Relaxed point defects in ZnSnO3 (R3c)

Each is one defect in a periodic cell, named by the atoms that it adds and removes. Nearby atoms may have rearranged, and its site needn't be the most stable one. Unless it was free, the lattice is the bulk crystal's, which may come from another functional.

O in place of one Sn atom (O49Sn15Zn16, charge -1, atomic moments summing to 0.9 μB), loosely relaxed in r2SCAN+rVV10:
80
Lattice="-5.2596 -9.1098 0 -10.5191 0 0 -5.2596 -3.0366 -9.3084" pbc="T T T"
Sn -13.123 -7.586 -9.297
Sn -7.905 -7.583 -9.306
Sn -10.504 -3.046 -9.307
O -14.371 -3.024 -8.391
O -16.532 -10.537 -8.32
O -11.268 -10.335 -8.333
O -14.147 -9.062 -8.323
O -8.899 -9.04 -8.289
O -16.617 -7.792 -8.345
O -11.374 -7.691 -8.275
O -8.683 -6.008 -8.288
O -13.892 -5.919 -8.331
O -6.416 -4.694 -8.349
O -11.663 -4.446 -8.332
O -8.746 -3.212 -8.308
O -5.125 -2.964 -8.342
Zn -13.101 -10.671 -7.712
Zn -15.776 -6.087 -7.739
Zn -10.54 -6.013 -7.705
Zn -18.354 -10.508 -7.558
Sn -15.735 -9.109 -6.97
Sn -10.503 -9.045 -6.924
Sn -13.12 -4.66 -6.876
Sn -7.9 -4.579 -6.944
O -15.014 -7.441 -6.056
O -12.451 -2.923 -6.078
O -14.719 -10.587 -6.031
O -9.457 -10.567 -6.01
O -17.531 -9.295 -6.006
O -12.277 -9.266 -5.952
O -9.711 -7.466 -5.959
O -12.069 -6.093 -5.99
O -14.941 -4.69 -6.034
O -9.721 -4.712 -6.031
O -7.121 -2.911 -6.036
O -6.867 -6.017 -5.943
Zn -10.529 -3.007 -5.354
Zn -13.172 -7.63 -5.3
Zn -7.834 -7.614 -5.31
Zn -5.26 -3.021 -5.33
Sn -15.771 -6.095 -4.625
Sn -10.485 -6.083 -4.624
Sn -7.896 -1.523 -4.629
Sn -2.613 -1.507 -4.594
O -13.923 -6.213 -3.778
O -8.906 -3.054 -3.75
O -13.898 -9.003 -3.687
O -8.677 -8.976 -3.726
O -6.288 -7.551 -3.69
O -11.511 -7.549 -3.654
O -11.276 -4.457 -3.706
O -5.972 -4.434 -3.681
O -3.655 -2.992 -3.68
O -11.333 -1.712 -3.726
O -6.092 -1.709 -3.661
O -8.723 -6.208 -3.646
Zn -10.511 -9.142 -3.006
Zn -13.14 -4.557 -2.992
Zn -7.84 -4.546 -3.012
Zn -15.754 -9.117 -2.511
Sn -13.117 -7.577 -2.339
Sn -7.888 -7.58 -2.321
Sn -10.505 -3.065 -2.341
Sn -5.22 -3.052 -2.279
O -6.893 -9.001 -1.42
O -14.824 -7.721 -1.416
O -12.371 -5.936 -1.369
O -12.325 -3.219 -1.382
O -9.745 -1.513 -1.414
O -12.112 -9.071 -1.328
O -9.692 -7.747 -1.348
O -7.118 -5.938 -1.35
O -4.246 -4.561 -1.337
O -9.463 -4.521 -1.34
O -7.025 -3.194 -1.346
O -4.46 -1.426 -1.314
Zn -7.959 -1.516 -0.823
Zn -5.257 -6.263 -0.679
Zn -10.517 -6.069 -0.695
Zn -2.427 -1.435 -0.654

O in place of one Sn atom (O49Sn15Zn16, charge -3, atomic moments summing to 0.9 μB), loosely relaxed in r2SCAN+rVV10:
80
Lattice="-5.2596 -9.1098 0 -10.5191 0 0 -5.2596 -3.0366 -9.3084" pbc="T T T"
Sn -13.132 -7.588 -9.297
Sn -7.936 -7.574 -9.298
Sn -10.523 -3.079 -9.3
O -20.128 -11.796 -8.682
O -13.57 -3.2 -8.424
O -16.487 -10.507 -8.323
O -14.203 -9.01 -8.301
O -8.95 -9.017 -8.293
O -16.662 -7.749 -8.301
O -13.89 -5.959 -8.329
O -11.515 -4.523 -8.257
O -8.797 -3.222 -8.269
O -11.403 -7.719 -8.25
O -8.676 -6.011 -8.247
O -6.394 -4.493 -8.161
O -11.398 -10.415 -8.135
Zn -15.796 -6.024 -7.802
Zn -13.245 -10.644 -7.704
Zn -10.521 -6.092 -7.687
Zn -18.352 -10.492 -7.622
Zn -5.456 -3.009 -7.025
Sn -15.773 -9.073 -6.939
Sn -10.546 -9.07 -6.89
Sn -13.097 -4.643 -6.904
Sn -7.967 -4.597 -6.891
O -9.459 -10.637 -6.106
O -14.966 -4.648 -6.13
O -14.705 -10.534 -6.009
O -17.562 -9.325 -6.006
O -15.058 -7.412 -6.026
O -12.386 -2.99 -5.964
O -7.174 -2.939 -5.991
O -9.737 -7.468 -5.949
O -12.11 -6.095 -5.948
O -6.938 -6.029 -5.894
O -9.744 -4.705 -5.944
O -12.261 -9.208 -5.829
Zn -7.849 -7.656 -5.279
Zn -13.237 -7.618 -5.285
Zn -10.507 -2.959 -5.311
Sn -5.289 -5.99 -4.654
Sn -10.518 -6.084 -4.601
Sn -2.698 -1.597 -4.631
Sn -7.825 -1.544 -4.605
O -8.688 -9.006 -3.759
O -13.966 -6.215 -3.769
O -13.908 -9.021 -3.667
O -6.289 -7.529 -3.7
O -8.928 -3.039 -3.738
O -11.384 -1.716 -3.714
O -11.518 -7.523 -3.597
O -8.761 -6.228 -3.607
O -11.289 -4.493 -3.613
O -3.594 -3.018 -3.552
O -6.036 -4.503 -3.549
O -6.133 -1.645 -3.523
Zn -10.502 -9.116 -2.975
Zn -13.155 -4.596 -2.969
Zn -7.893 -4.557 -2.991
Zn -15.786 -9.136 -2.632
Sn -13.142 -7.594 -2.331
Sn -7.88 -7.597 -2.321
Sn -10.535 -3.053 -2.323
Sn -5.231 -3.052 -2.322
O -14.903 -7.693 -1.475
O -6.9 -9.025 -1.433
O -9.75 -1.501 -1.43
O -12.106 -9.057 -1.328
O -9.685 -7.763 -1.336
O -12.4 -5.953 -1.335
O -7.144 -5.995 -1.269
O -4.27 -4.558 -1.304
O -9.482 -4.528 -1.337
O -12.282 -3.183 -1.258
O -7.029 -3.197 -1.318
O -4.448 -1.446 -1.286
Zn -7.967 -1.521 -0.817
Zn -10.527 -6.086 -0.68
Zn -2.4 -1.4 -0.562
Zn -5.298 -6.31 -0.546

Zn in place of one O atom (O47Sn16Zn17, charge +2), loosely relaxed in r2SCAN+rVV10:
80
Lattice="-5.2596 -9.1098 0 -10.5191 0 0 -5.2596 -3.0366 -9.3084" pbc="T T T"
Zn -12.558 -10.749 -9.254
Sn -18.384 -7.597 -9.263
Sn -13.147 -7.598 -9.261
Sn -10.486 -3.038 -9.284
Sn -15.677 -3.025 -9.165
O -6.31 -4.547 -8.35
O -16.471 -10.51 -8.319
O -14.096 -9.117 -8.251
O -8.965 -9.099 -8.345
O -11.336 -7.856 -8.338
O -16.59 -7.757 -8.314
O -13.87 -5.967 -8.307
O -8.636 -5.959 -8.319
O -11.509 -4.521 -8.327
O -13.863 -3.216 -8.324
O -8.66 -3.071 -8.295
Zn -18.354 -10.619 -7.681
Zn -15.749 -6.063 -7.668
Zn -10.511 -6.096 -7.7
Zn -13.308 -10.601 -7.115
Sn -7.872 -4.553 -6.962
Sn -15.785 -9.087 -6.942
Sn -10.476 -9.067 -6.894
Sn -13.103 -4.562 -6.937
O -9.499 -10.617 -6.055
O -17.593 -9.296 -6.042
O -14.996 -7.469 -6.002
O -9.733 -7.421 -6.022
O -12.081 -6.05 -6.014
O -6.816 -6.001 -6.008
O -14.918 -4.699 -6.003
O -9.659 -4.671 -6.003
O -12.367 -2.923 -5.978
O -12.253 -9.295 -5.913
O -7.168 -2.923 -5.903
O -14.789 -10.498 -5.82
Zn -7.842 -7.578 -5.505
Zn -13.142 -7.582 -5.308
Zn -10.515 -3.032 -5.279
Zn -5.256 -3.043 -5.317
Sn -15.746 -6.061 -4.64
Sn -10.514 -6.032 -4.646
Sn -13.138 -1.533 -4.641
Sn -7.878 -1.502 -4.447
O -8.736 -8.994 -3.806
O -6.281 -7.563 -3.745
O -11.523 -7.509 -3.659
O -13.964 -6.223 -3.664
O -8.711 -6.147 -3.715
O -11.246 -4.418 -3.656
O -3.669 -2.982 -3.676
O -13.889 -8.955 -3.619
O -5.994 -4.481 -3.604
O -8.936 -2.962 -3.59
O -11.386 -1.659 -3.602
O -6.068 -1.7 -3.619
Zn -10.546 -9.104 -2.99
Zn -13.125 -4.538 -3.034
Zn -7.876 -4.5 -3.033
Zn -15.772 -9.092 -2.949
Sn -7.941 -7.6 -2.55
Sn -13.118 -7.566 -2.282
Sn -5.222 -3.037 -2.276
Sn -10.512 -3.025 -2.249
O -6.959 -9.027 -1.434
O -12.069 -9.059 -1.35
O -14.926 -7.752 -1.347
O -9.586 -7.743 -1.326
O -12.377 -5.961 -1.305
O -9.447 -4.528 -1.323
O -4.171 -4.481 -1.335
O -7.022 -3.25 -1.327
O -12.293 -3.236 -1.333
O -9.762 -1.381 -1.281
O -4.463 -1.401 -1.319
O -7.132 -6.158 -1.202
Zn -5.164 -6.03 -0.777
Zn -10.504 -6.095 -0.717
Zn -2.576 -1.561 -0.748
Zn -7.848 -1.531 -0.671

Zn in place of one O atom (O47Sn16Zn17, charge +4), loosely relaxed in r2SCAN+rVV10:
80
Lattice="-5.2596 -9.1098 0 -10.5191 0 0 -5.2596 -3.0366 -9.3084" pbc="T T T"
Sn -13.146 -7.588 -9.261
Sn -7.875 -7.587 -9.262
Sn -10.571 -3.054 -9.284
O -16.505 -10.488 -8.352
O -11.574 -4.541 -8.36
O -8.999 -9.089 -8.334
O -11.346 -7.877 -8.315
O -16.592 -7.752 -8.329
O -13.91 -5.954 -8.348
O -8.625 -5.913 -8.343
O -6.288 -4.415 -8.341
O -13.99 -3.196 -8.347
O -14.07 -9.135 -8.23
O -8.763 -3.033 -8.213
Zn -18.403 -10.631 -7.719
Zn -10.51 -6.067 -7.691
Zn -15.783 -6.044 -7.68
Zn -13.299 -10.569 -7.034
Sn -15.813 -9.085 -6.952
Sn -13.138 -4.564 -6.961
Sn -7.884 -4.529 -6.959
Sn -10.433 -8.982 -6.821
O -9.527 -10.598 -6.066
O -6.785 -5.968 -6.053
O -17.611 -9.279 -6.038
O -14.998 -7.476 -6.015
O -9.681 -7.357 -6.006
O -12.081 -6.05 -6.037
O -14.92 -4.691 -6.012
O -9.678 -4.675 -6.031
O -12.385 -2.908 -6.042
O -12.223 -9.294 -5.915
O -7.148 -2.892 -5.942
O -14.813 -10.462 -5.781
Zn -7.797 -7.535 -5.539
Zn -10.528 -3.035 -5.357
Zn -13.14 -7.577 -5.325
Zn -5.25 -3.042 -5.331
Sn -15.722 -6.042 -4.665
Sn -13.153 -1.548 -4.674
Sn -10.515 -6.026 -4.641
Sn -7.863 -1.533 -4.42
O -6.238 -7.576 -3.775
O -8.694 -9.03 -3.745
O -13.973 -6.245 -3.662
O -8.681 -6.16 -3.734
O -11.29 -4.429 -3.69
O -8.947 -3.023 -3.664
O -3.667 -2.99 -3.692
O -13.846 -8.949 -3.644
O -11.505 -7.503 -3.641
O -5.985 -4.487 -3.622
O -11.428 -1.678 -3.599
O -6.055 -1.7 -3.615
Zn -15.725 -9.155 -3.296
Zn -10.534 -9.101 -3.01
Zn -13.153 -4.555 -3.042
Zn -7.857 -4.517 -3.031
Sn -7.865 -7.599 -2.59
Sn -13.139 -7.562 -2.285
Sn -10.521 -3.102 -2.314
Sn -5.208 -3.043 -2.292
O -9.654 -1.475 -1.463
O -12.102 -9.059 -1.363
O -7.006 -3.297 -1.352
O -14.97 -7.747 -1.302
O -9.557 -7.735 -1.311
O -12.418 -5.955 -1.314
O -9.439 -4.567 -1.341
O -4.171 -4.477 -1.333
O -12.262 -3.221 -1.311
O -4.489 -1.381 -1.315
O -6.942 -8.959 -1.193
O -7.125 -6.197 -1.154
Zn -10.562 -6.077 -0.761
Zn -2.621 -1.587 -0.76
Zn -5.186 -6.006 -0.743
Zn -7.795 -1.591 -0.711
Sn -10.393 -0.174 -0.152
Zn -7.994 -7.649 -0.047

Zn in place of one O atom (O47Sn16Zn17, charge +3, atomic moments summing to 0.7 μB), loosely relaxed in r2SCAN+rVV10:
80
Lattice="-5.2596 -9.1098 0 -10.5191 0 0 -5.2596 -3.0366 -9.3084" pbc="T T T"
Sn -13.145 -7.583 -9.275
Sn -7.876 -7.594 -9.269
Sn -10.551 -3.059 -9.286
O -8.979 -9.097 -8.352
O -6.326 -4.482 -8.358
O -13.938 -3.211 -8.359
O -16.493 -10.499 -8.35
O -11.344 -7.861 -8.338
O -16.59 -7.763 -8.331
O -13.902 -5.962 -8.335
O -8.638 -5.942 -8.331
O -11.554 -4.541 -8.349
O -14.057 -9.134 -8.242
O -8.741 -3.062 -8.244
Zn -18.386 -10.634 -7.707
Zn -15.778 -6.053 -7.691
Zn -10.518 -6.087 -7.698
Zn -13.226 -10.585 -7.07
Sn -15.785 -9.099 -6.955
Sn -13.132 -4.563 -6.958
Sn -7.887 -4.543 -6.961
Sn -10.456 -9.039 -6.88
O -9.503 -10.61 -6.063
O -17.594 -9.291 -6.051
O -14.995 -7.477 -6.023
O -9.717 -7.402 -6.024
O -12.089 -6.049 -6.028
O -6.801 -5.99 -6.041
O -14.928 -4.696 -6.018
O -9.673 -4.677 -6.016
O -12.374 -2.92 -6.02
O -12.222 -9.288 -5.895
O -7.153 -2.919 -5.917
O -14.776 -10.494 -5.826
Zn -7.826 -7.563 -5.566
Zn -13.145 -7.58 -5.329
Zn -10.518 -3.032 -5.326
Zn -5.247 -3.041 -5.325
Sn -15.732 -6.054 -4.665
Sn -10.52 -6.031 -4.651
Sn -13.142 -1.544 -4.667
Sn -7.874 -1.52 -4.436
O -8.711 -9.015 -3.781
O -6.24 -7.583 -3.775
O -13.961 -6.235 -3.682
O -8.696 -6.15 -3.741
O -11.267 -4.421 -3.675
O -3.669 -2.985 -3.688
O -13.86 -8.951 -3.64
O -11.494 -7.503 -3.631
O -5.993 -4.495 -3.612
O -8.948 -2.987 -3.62
O -11.405 -1.663 -3.612
O -6.062 -1.71 -3.628
Zn -15.732 -9.128 -3.089
Zn -10.537 -9.12 -3.019
Zn -13.141 -4.546 -3.044
Zn -7.872 -4.508 -3.033
Sn -7.883 -7.594 -2.607
Sn -13.129 -7.56 -2.295
Sn -10.526 -3.053 -2.281
Sn -5.221 -3.044 -2.288
O -12.087 -9.058 -1.369
O -14.963 -7.744 -1.359
O -9.761 -1.395 -1.363
O -6.955 -8.985 -1.306
O -9.534 -7.727 -1.292
O -12.405 -5.955 -1.321
O -9.452 -4.543 -1.335
O -4.181 -4.482 -1.337
O -12.29 -3.231 -1.33
O -7.028 -3.248 -1.347
O -4.482 -1.384 -1.328
O -7.137 -6.162 -1.207
Zn -10.548 -6.081 -0.753
Zn -5.198 -6.021 -0.77
Zn -2.607 -1.578 -0.756
Zn -7.871 -1.538 -0.696
Zn -7.89 -7.665 -0.056
Sn -10.469 -0.022 -0.001

Zn in place of one Sn atom (O48Sn15Zn17, charge -1, atomic moments summing to 0.9 μB), loosely relaxed in r2SCAN+rVV10:
80
Lattice="-5.2596 -9.1098 0 -10.5191 0 0 -5.2596 -3.0366 -9.3084" pbc="T T T"
Sn -13.144 -7.579 -9.3
Sn -7.904 -7.59 -9.294
Sn -10.514 -3.055 -9.294
Zn -5.252 -3.038 -9.195
O -16.53 -10.521 -8.33
O -11.26 -10.478 -8.342
O -14.18 -9.056 -8.327
O -8.909 -9.052 -8.302
O -11.371 -7.752 -8.302
O -16.621 -7.746 -8.327
O -13.907 -5.983 -8.306
O -8.647 -5.982 -8.295
O -11.521 -4.516 -8.299
O -6.335 -4.506 -8.337
O -13.95 -3.24 -8.334
O -8.742 -3.19 -8.308
Zn -18.432 -10.664 -7.734
Zn -13.117 -10.632 -7.731
Zn -10.515 -6.083 -7.659
Zn -15.792 -6.033 -7.722
Sn -15.78 -9.111 -6.96
Sn -10.515 -9.125 -6.951
Sn -13.152 -4.543 -6.966
Sn -7.884 -4.545 -6.959
O -14.745 -10.577 -6
O -9.476 -10.589 -5.992
O -17.568 -9.269 -6.003
O -12.298 -9.26 -5.969
O -15.025 -7.479 -6.002
O -9.774 -7.484 -5.99
O -12.117 -6.014 -5.992
O -6.868 -6.017 -5.971
O -14.943 -4.722 -5.991
O -9.667 -4.721 -5.987
O -12.388 -2.936 -5.966
O -7.134 -2.911 -5.993
Zn -13.155 -7.586 -5.345
Zn -7.891 -7.597 -5.347
Zn -10.513 -3.035 -5.345
Zn -5.259 -3.04 -5.344
Sn -13.161 -10.618 -4.631
Sn -10.522 -6.074 -4.634
Sn -5.259 -6.084 -4.633
Sn -13.136 -1.514 -4.632
O -13.925 -9.006 -3.655
O -8.661 -8.987 -3.699
O -11.555 -7.537 -3.663
O -6.282 -7.55 -3.663
O -13.975 -6.234 -3.685
O -8.737 -6.237 -3.667
O -11.272 -4.453 -3.661
O -6.007 -4.445 -3.659
O -8.928 -3.002 -3.688
O -3.671 -2.98 -3.659
O -11.359 -1.671 -3.662
O -6.107 -1.689 -3.662
Zn -10.525 -9.116 -3.027
Zn -7.884 -4.557 -3.028
Zn -13.154 -4.547 -3.026
Zn -15.786 -9.108 -2.8
Sn -13.146 -7.597 -2.302
Sn -7.894 -7.591 -2.311
Sn -10.526 -3.035 -2.311
Sn -5.261 -3.034 -2.282
O -12.092 -9.071 -1.355
O -6.853 -9.016 -1.366
O -7.14 -5.938 -1.354
O -12.327 -3.21 -1.351
O -9.804 -1.415 -1.354
O -14.908 -7.769 -1.343
O -9.685 -7.752 -1.344
O -12.394 -5.957 -1.343
O -9.488 -4.506 -1.345
O -4.26 -4.536 -1.322
O -7.063 -3.151 -1.324
O -4.464 -1.417 -1.327
Zn -5.272 -6.168 -0.664
Zn -10.521 -6.074 -0.687
Zn -7.976 -1.453 -0.66
Zn -2.532 -1.467 -0.679

Sn in place of one O atom (O47Sn17Zn16, charge +2), loosely relaxed in r2SCAN+rVV10:
80
Lattice="-5.2596 -9.1098 0 -10.5191 0 0 -5.2596 -3.0366 -9.3084" pbc="T T T"
Sn -13.184 -7.575 -9.26
Sn -7.893 -7.604 -9.285
Sn -10.519 -3.042 -9.288
Sn -15.41 -3.203 -9.177
Sn -12.301 -10.808 -9.098
O -9.044 -9.115 -8.393
O -6.36 -4.601 -8.387
O -13.624 -3.234 -8.362
O -16.492 -10.513 -8.296
O -14.303 -8.929 -8.257
O -11.378 -7.867 -8.349
O -16.693 -7.717 -8.274
O -8.657 -5.991 -8.333
O -13.89 -5.93 -8.322
O -11.483 -4.578 -8.348
O -8.776 -3.193 -8.265
Zn -18.38 -10.574 -7.684
Zn -15.766 -6.064 -7.656
Zn -10.507 -6.132 -7.732
Zn -13.508 -10.513 -7.135
Sn -7.896 -4.57 -6.971
Sn -15.88 -9.032 -6.929
Sn -10.513 -9.042 -6.88
Sn -13.069 -4.577 -6.925
O -9.53 -10.627 -6.118
O -17.672 -9.281 -6.049
O -15.043 -7.444 -5.985
O -9.75 -7.406 -6.045
O -12.1 -6.08 -6.015
O -6.838 -5.981 -5.986
O -14.925 -4.684 -6.042
O -9.679 -4.686 -6.003
O -12.287 -9.275 -5.912
O -12.369 -2.929 -5.949
O -7.212 -2.909 -5.936
O -14.867 -10.448 -5.801
Zn -7.872 -7.544 -5.498
Zn -5.295 -3.044 -5.366
Zn -13.186 -7.587 -5.317
Zn -10.511 -3.04 -5.314
Sn -10.533 -6.028 -4.662
Sn -5.24 -6.043 -4.64
Sn -2.636 -1.53 -4.644
Sn -7.886 -1.505 -4.476
O -8.781 -8.993 -3.845
O -13.877 -8.945 -3.664
O -11.498 -7.505 -3.66
O -6.317 -7.548 -3.747
O -13.954 -6.194 -3.701
O -8.734 -6.13 -3.737
O -11.266 -4.409 -3.685
O -3.686 -2.98 -3.713
O -6.083 -1.71 -3.65
O -6.006 -4.468 -3.627
O -8.959 -2.973 -3.647
O -11.419 -1.615 -3.564
Zn -13.128 -4.515 -3.053
Zn -15.764 -9.055 -2.981
Zn -10.565 -9.127 -2.992
Zn -7.886 -4.493 -3.046
Sn -8.014 -7.594 -2.586
Sn -13.089 -7.549 -2.33
Sn -10.523 -3.037 -2.288
Sn -5.223 -3.029 -2.316
O -14.896 -7.76 -1.465
O -12.051 -9.061 -1.395
O -7.086 -9.005 -1.446
O -9.445 -4.527 -1.365
O -4.164 -4.468 -1.382
O -7.005 -3.296 -1.353
O -12.299 -3.246 -1.363
O -9.65 -1.449 -1.353
O -4.48 -1.399 -1.356
O -9.599 -7.724 -1.3
O -7.1 -6.165 -1.251
O -12.372 -5.971 -1.292
Zn -5.098 -6.041 -0.891
Zn -10.501 -6.076 -0.661
Zn -7.732 -1.577 -0.717
Zn -2.606 -1.603 -0.726

Sn in place of one O atom (O47Sn17Zn16, charge +4), loosely relaxed in r2SCAN+rVV10:
80
Lattice="-5.2596 -9.1098 0 -10.5191 0 0 -5.2596 -3.0366 -9.3084" pbc="T T T"
Sn -18.387 -7.598 -9.257
Sn -13.168 -7.519 -9.269
Sn -10.539 -3.06 -9.269
Sn -12.771 -10.702 -9.221
O -9.005 -9.092 -8.353
O -11.367 -7.875 -8.359
O -11.562 -4.548 -8.358
O -6.33 -4.451 -8.387
O -13.912 -3.2 -8.363
O -16.477 -10.488 -8.349
O -16.595 -7.744 -8.315
O -13.93 -5.922 -8.336
O -8.633 -5.928 -8.346
O -14.062 -9.099 -8.243
O -8.762 -3.058 -8.209
Zn -18.387 -10.616 -7.712
Zn -10.518 -6.09 -7.705
Zn -15.797 -6.033 -7.672
Sn -13.136 -4.56 -6.95
Sn -7.9 -4.541 -6.954
Zn -13.326 -10.553 -6.912
Sn -15.823 -9.076 -6.943
Sn -10.483 -9.032 -6.87
O -9.54 -10.623 -6.093
O -17.635 -9.29 -6.064
O -9.739 -7.385 -6.051
O -6.8 -5.978 -6.057
O -15.003 -7.471 -6.018
O -12.113 -6.06 -6.032
O -14.94 -4.69 -6.023
O -9.701 -4.672 -6.037
O -12.386 -2.908 -6.038
O -7.197 -2.925 -5.879
O -12.229 -9.279 -5.84
O -14.849 -10.45 -5.746
Zn -7.846 -7.545 -5.636
Zn -13.164 -7.582 -5.316
Zn -10.544 -3.041 -5.32
Zn -5.276 -3.045 -5.327
Sn -15.736 -6.048 -4.663
Sn -10.543 -6.03 -4.668
Sn -13.168 -1.551 -4.683
Sn -7.89 -1.533 -4.353
O -8.781 -9.036 -3.819
O -6.256 -7.592 -3.818
O -8.715 -6.142 -3.783
O -13.97 -6.24 -3.666
O -11.288 -4.425 -3.691
O -3.678 -2.988 -3.695
O -13.864 -8.942 -3.61
O -11.473 -7.483 -3.586
O -5.989 -4.501 -3.604
O -8.963 -3.028 -3.629
O -11.436 -1.68 -3.607
O -6.068 -1.735 -3.618
Zn -15.756 -9.142 -3.17
Zn -10.584 -9.143 -3.05
Zn -13.149 -4.545 -3.048
Zn -7.864 -4.532 -3.04
Sn -7.928 -7.614 -2.713
Sn -13.128 -7.547 -2.278
Sn -10.529 -3.083 -2.295
Sn -5.211 -3.046 -2.288
O -12.045 -9.033 -1.373
O -6.961 -9.032 -1.419
O -9.688 -1.441 -1.414
O -14.97 -7.754 -1.331
O -7.115 -6.143 -1.296
O -12.385 -5.97 -1.285
O -9.445 -4.563 -1.338
O -4.149 -4.468 -1.345
O -12.272 -3.252 -1.327
O -7.015 -3.249 -1.349
O -4.482 -1.364 -1.337
O -9.325 -7.699 -1.137
Zn -5.148 -5.995 -0.782
Zn -2.618 -1.626 -0.794
Zn -10.525 -6.093 -0.711
Zn -7.799 -1.534 -0.704
Sn -10.371 -0.125 -0.055

Sn in place of one O atom (O47Sn17Zn16, charge +6), loosely relaxed in r2SCAN+rVV10:
80
Lattice="-5.2596 -9.1098 0 -10.5191 0 0 -5.2596 -3.0366 -9.3084" pbc="T T T"
Sn -13.133 -7.498 -9.251
Sn -10.663 -3.102 -9.273
Sn -7.876 -7.584 -9.24
O -16.469 -10.475 -8.384
O -11.589 -4.6 -8.356
O -13.924 -3.203 -8.363
O -8.991 -9.077 -8.311
O -11.358 -7.928 -8.329
O -16.574 -7.766 -8.327
O -13.941 -5.923 -8.343
O -8.609 -5.887 -8.338
O -6.312 -4.355 -8.349
O -13.981 -9.157 -8.209
O -8.805 -2.979 -8.187
Zn -18.398 -10.625 -7.71
Zn -10.495 -6.09 -7.673
Zn -15.801 -6.032 -7.675
Zn -13.278 -10.523 -6.864
Sn -15.839 -9.087 -6.926
Sn -13.139 -4.565 -6.937
Sn -7.879 -4.53 -6.929
Sn -10.424 -8.993 -6.793
O -9.528 -10.631 -6.088
O -6.76 -5.972 -6.077
O -9.688 -4.661 -6.052
O -12.366 -2.902 -6.056
O -17.635 -9.297 -6.049
O -14.978 -7.482 -6.043
O -9.692 -7.342 -6.027
O -12.084 -6.061 -6.042
O -14.93 -4.683 -6.02
O -7.168 -2.892 -5.909
O -12.19 -9.276 -5.833
O -14.834 -10.438 -5.736
Zn -7.802 -7.532 -5.714
Zn -13.14 -7.569 -5.308
Zn -10.526 -3.039 -5.342
Zn -5.256 -3.047 -5.315
Sn -15.704 -6.037 -4.674
Sn -13.163 -1.578 -4.679
Sn -10.533 -6.019 -4.648
Sn -7.859 -1.543 -4.312
O -8.753 -9.071 -3.787
O -6.193 -7.606 -3.838
O -8.682 -6.107 -3.789
O -13.966 -6.249 -3.668
O -11.292 -4.424 -3.687
O -8.967 -3.04 -3.66
O -3.662 -3.007 -3.68
O -13.844 -8.938 -3.631
O -11.489 -7.479 -3.596
O -5.978 -4.509 -3.602
O -11.466 -1.68 -3.562
O -6.032 -1.73 -3.609
Zn -15.715 -9.194 -3.349
Zn -10.574 -9.115 -3.042
Zn -13.15 -4.565 -3.037
Zn -7.845 -4.504 -3.042
Sn -7.869 -7.606 -2.809
Sn -13.159 -7.553 -2.278
Sn -10.523 -3.114 -2.304
Sn -5.189 -3.048 -2.283
O -9.65 -1.48 -1.484
O -12.111 -9.065 -1.389
O -7.001 -3.283 -1.365
O -14.997 -7.744 -1.281
O -9.518 -7.696 -1.334
O -12.456 -5.948 -1.308
O -9.418 -4.589 -1.318
O -4.167 -4.459 -1.303
O -12.238 -3.24 -1.279
O -4.486 -1.35 -1.299
O -6.974 -8.945 -1.21
O -7.123 -6.224 -1.197
Zn -10.624 -6.034 -0.777
Zn -2.628 -1.642 -0.779
Zn -5.149 -5.993 -0.716
Zn -7.807 -1.59 -0.721
Sn -10.328 -0.201 -0.144
Sn -7.998 -7.638 -0.042

Sn in place of one O atom (O47Sn17Zn16, charge +3, atomic moments summing to 0.9 μB), loosely relaxed in r2SCAN+rVV10:
80
Lattice="-5.2596 -9.1098 0 -10.5191 0 0 -5.2596 -3.0366 -9.3084" pbc="T T T"
Sn -18.399 -7.606 -9.274
Sn -13.173 -7.522 -9.268
Sn -10.568 -3.088 -9.276
Sn -12.827 -10.738 -9.238
Sn -15.591 -3.057 -9.191
O -8.991 -9.11 -8.359
O -11.364 -7.905 -8.368
O -11.538 -4.598 -8.352
O -6.37 -4.512 -8.396
O -13.766 -3.23 -8.372
O -16.472 -10.502 -8.348
O -14.161 -9.006 -8.255
O -16.632 -7.743 -8.303
O -8.647 -5.974 -8.335
O -13.926 -5.928 -8.323
O -8.814 -3.163 -8.253
Zn -18.358 -10.617 -7.694
Zn -10.509 -6.128 -7.705
Zn -15.801 -6.036 -7.684
Zn -13.259 -10.509 -6.961
Sn -7.903 -4.552 -6.969
Sn -15.815 -9.072 -6.945
Sn -10.465 -9.054 -6.884
Sn -13.109 -4.572 -6.94
O -9.516 -10.639 -6.095
O -17.627 -9.299 -6.067
O -9.742 -7.398 -6.055
O -15.009 -7.464 -6.011
O -12.104 -6.075 -6.024
O -6.81 -5.979 -6.038
O -14.934 -4.685 -6.031
O -9.687 -4.679 -6.016
O -12.362 -2.925 -6
O -7.198 -2.924 -5.892
O -14.805 -10.466 -5.801
O -12.201 -9.264 -5.832
Zn -7.846 -7.552 -5.652
Zn -13.171 -7.585 -5.315
Zn -10.511 -3.033 -5.313
Zn -5.279 -3.047 -5.326
Sn -15.738 -6.051 -4.663
Sn -10.54 -6.024 -4.662
Sn -13.146 -1.55 -4.667
Sn -7.894 -1.525 -4.383
O -8.792 -9.027 -3.857
O -6.255 -7.589 -3.812
O -8.721 -6.128 -3.779
O -13.948 -6.22 -3.698
O -11.269 -4.408 -3.682
O -3.675 -2.987 -3.696
O -13.867 -8.943 -3.629
O -11.46 -7.487 -3.592
O -5.997 -4.497 -3.61
O -8.96 -2.998 -3.606
O -6.072 -1.739 -3.632
O -11.408 -1.641 -3.6
Zn -13.132 -4.536 -3.051
Zn -10.575 -9.154 -3.038
Zn -15.749 -9.096 -2.996
Zn -7.876 -4.521 -3.023
Sn -7.944 -7.613 -2.729
Sn -13.113 -7.542 -2.301
Sn -5.217 -3.05 -2.292
Sn -10.533 -3.036 -2.272
O -7.029 -9.006 -1.467
O -12.05 -9.051 -1.394
O -14.937 -7.739 -1.403
O -4.171 -4.487 -1.353
O -4.483 -1.377 -1.359
O -7.14 -6.137 -1.305
O -12.373 -5.962 -1.301
O -9.457 -4.531 -1.342
O -12.3 -3.25 -1.348
O -7.023 -3.243 -1.347
O -9.748 -1.388 -1.335
O -9.38 -7.698 -1.167
Zn -5.17 -6.027 -0.796
Zn -2.609 -1.609 -0.771
Zn -10.52 -6.076 -0.69
Zn -7.844 -1.532 -0.704
